Relaxed structures: In0.3125Ga0.6875N/In0.1875Ga0.8125N on ZnO(0001)

Each layer is strained to the substrate's lattice, and an alloy is one quasirandom cell.

A superlattice of the two layers (33 Ga, 15 In and 48 N atoms), relaxed in r2SCAN:
96
Lattice="6.456 0 0 -3.228 5.5911 0 0 0 32.1982" pbc="T T T"
N -0.01 3.756 0.485
N 1.711 0.96 0.597
N 4.747 0.976 0.629
N 3.244 3.63 0.738
In 0.016 1.886 1.379
Ga 3.212 1.854 1.361
In 1.594 4.647 1.443
In -1.586 4.664 1.487
N 3.125 1.906 3.343
N 0.097 1.919 3.533
N 1.61 4.534 3.553
N -1.615 4.639 3.618
Ga 1.642 0.935 4.151
In 4.807 0.939 4.171
Ga 0.009 3.725 4.221
Ga 3.214 3.683 4.172
N 1.727 0.875 6.087
N 0.006 3.82 6.146
N 3.227 3.701 6.151
N 4.749 0.868 6.266
Ga 3.219 1.85 6.839
Ga 1.617 4.638 6.837
Ga -1.611 4.657 6.782
In 0.032 1.847 6.863
N -1.628 4.664 8.748
N 3.212 1.858 8.775
N 1.618 4.651 8.792
N -0.003 1.844 8.969
Ga -0.014 3.744 9.411
Ga 3.23 3.71 9.406
Ga 1.638 0.916 9.461
Ga 4.803 0.924 9.457
N 3.236 3.623 11.33
N -0.021 3.761 11.293
N 1.714 0.968 11.379
N 4.728 0.987 11.395
In 0.006 1.884 12.131
Ga 3.206 1.884 12.105
In 1.619 4.641 12.156
In -1.63 4.652 12.207
N 3.121 1.953 14.099
N 0.09 1.95 14.267
N 1.61 4.555 14.271
N -1.619 4.659 14.338
Ga 1.621 0.956 14.866
In 4.81 0.959 14.892
Ga 3.212 3.735 14.929
Ga 0.007 3.748 14.952
N 1.625 0.846 16.784
N 0.007 3.833 16.892
N 3.227 3.837 16.9
N 4.852 0.844 16.972
Ga -1.596 4.69 17.544
Ga 1.601 4.67 17.602
In 0.036 1.878 17.674
In 3.208 1.871 17.668
N -1.514 4.732 19.521
N 1.518 4.71 19.56
N 3.222 1.76 19.766
N 0.006 1.863 19.804
Ga 4.834 0.905 20.342
Ga -0.004 3.761 20.294
In 3.241 3.772 20.321
Ga 1.622 0.906 20.362
N 1.613 0.91 22.307
N 4.84 0.913 22.294
N -0.006 3.739 22.253
N 3.228 3.727 22.426
Ga 3.228 1.846 22.944
Ga -0.004 1.869 22.896
Ga 1.597 4.653 22.944
Ga -1.601 4.651 22.956
N -0.001 1.876 24.846
N 3.228 1.864 24.888
N -1.605 4.647 24.876
N 1.604 4.647 24.867
Ga 1.604 0.919 25.461
Ga 4.85 0.916 25.461
Ga 0.001 3.733 25.509
Ga 3.226 3.744 25.499
N 1.598 0.828 27.36
N 4.858 0.824 27.361
N 0.003 3.818 27.445
N 3.227 3.84 27.453
In 3.229 1.849 28.13
Ga -1.601 4.678 28.1
Ga 1.602 4.678 28.111
In -0.001 1.852 28.202
N -1.522 4.731 30.058
N 1.528 4.732 30.075
N 3.232 1.763 30.231
N 0 1.851 30.331
Ga -0.002 3.764 30.779
In 3.236 3.758 30.842
Ga 1.642 0.914 30.864
Ga 4.816 0.92 30.882

A superlattice of the two layers (37 Ga, 11 In and 48 N atoms), relaxed in r2SCAN:
96
Lattice="6.456 0 0 -3.228 5.5911 0 0 0 32.1982" pbc="T T T"
N 0.103 1.919 0.671
N 3.139 1.914 0.675
N 1.616 4.543 0.689
N -1.609 4.649 0.743
Ga 1.631 0.929 1.36
In 4.844 0.925 1.392
Ga 0.013 3.73 1.379
Ga 3.22 3.714 1.384
N 1.71 0.873 3.313
N 0.006 3.824 3.334
N 3.225 3.718 3.38
N 4.755 0.87 3.498
Ga -1.607 4.658 4.023
In 0.03 1.863 4.114
Ga 3.213 1.853 4.062
Ga 1.609 4.64 4.079
N 3.211 1.854 6.027
N -1.623 4.657 6.011
N 1.611 4.645 6.055
N -0.003 1.844 6.234
Ga 1.637 0.912 6.737
Ga 4.803 0.92 6.73
Ga -0.014 3.74 6.709
Ga 3.23 3.706 6.681
N 3.237 3.621 8.624
N -0.02 3.751 8.608
N 1.711 0.958 8.672
N 4.733 0.977 8.686
Ga 3.209 1.875 9.4
In 0.006 1.87 9.46
In -1.632 4.647 9.533
In 1.623 4.638 9.481
N 3.129 1.939 11.412
N 0.094 1.927 11.616
N 1.623 4.55 11.616
N -1.624 4.654 11.688
Ga 1.643 0.955 12.23
In 4.803 0.953 12.263
Ga 0.011 3.738 12.287
Ga 3.214 3.702 12.287
N 1.726 0.896 14.187
N 0.012 3.828 14.225
N 3.231 3.716 14.298
N 4.766 0.893 14.37
Ga -1.583 4.681 14.898
Ga 3.223 1.844 14.972
In 0.042 1.873 15.01
Ga 1.596 4.663 14.953
N 3.215 1.758 16.922
N -1.516 4.725 16.873
N 1.517 4.707 16.909
N 0.002 1.865 17.142
Ga 4.813 0.917 17.643
In 3.237 3.737 17.632
Ga -0.006 3.76 17.645
Ga 1.635 0.916 17.663
N 1.622 0.925 19.632
N 4.824 0.929 19.62
N -0.008 3.745 19.612
N 3.225 3.73 19.757
Ga -0.007 1.871 20.242
Ga 3.225 1.858 20.313
Ga -1.607 4.663 20.305
Ga 1.597 4.665 20.294
N -0.003 1.877 22.217
N -1.611 4.657 22.246
N 1.605 4.657 22.238
N 3.226 1.872 22.269
Ga 1.603 0.926 22.858
Ga 4.848 0.924 22.858
Ga -0.001 3.74 22.887
Ga 3.224 3.751 22.893
N 1.6 0.837 24.774
N 4.856 0.834 24.774
N 0.002 3.823 24.839
N 3.226 3.84 24.868
Ga -1.596 4.682 25.519
Ga 1.597 4.683 25.527
In -0.001 1.865 25.627
In 3.229 1.851 25.578
N -1.511 4.727 27.497
N 1.517 4.73 27.511
N 3.234 1.76 27.704
N 0.001 1.864 27.77
Ga 1.629 0.907 28.321
Ga 4.834 0.911 28.342
Ga 0 3.766 28.27
In 3.235 3.772 28.284
N 1.621 0.908 30.283
N 4.847 0.916 30.317
N 0 3.744 30.251
N 3.243 3.735 30.403
Ga 0.023 1.875 30.906
Ga 3.217 1.861 30.939
Ga 1.61 4.637 30.958
Ga -1.597 4.657 30.98
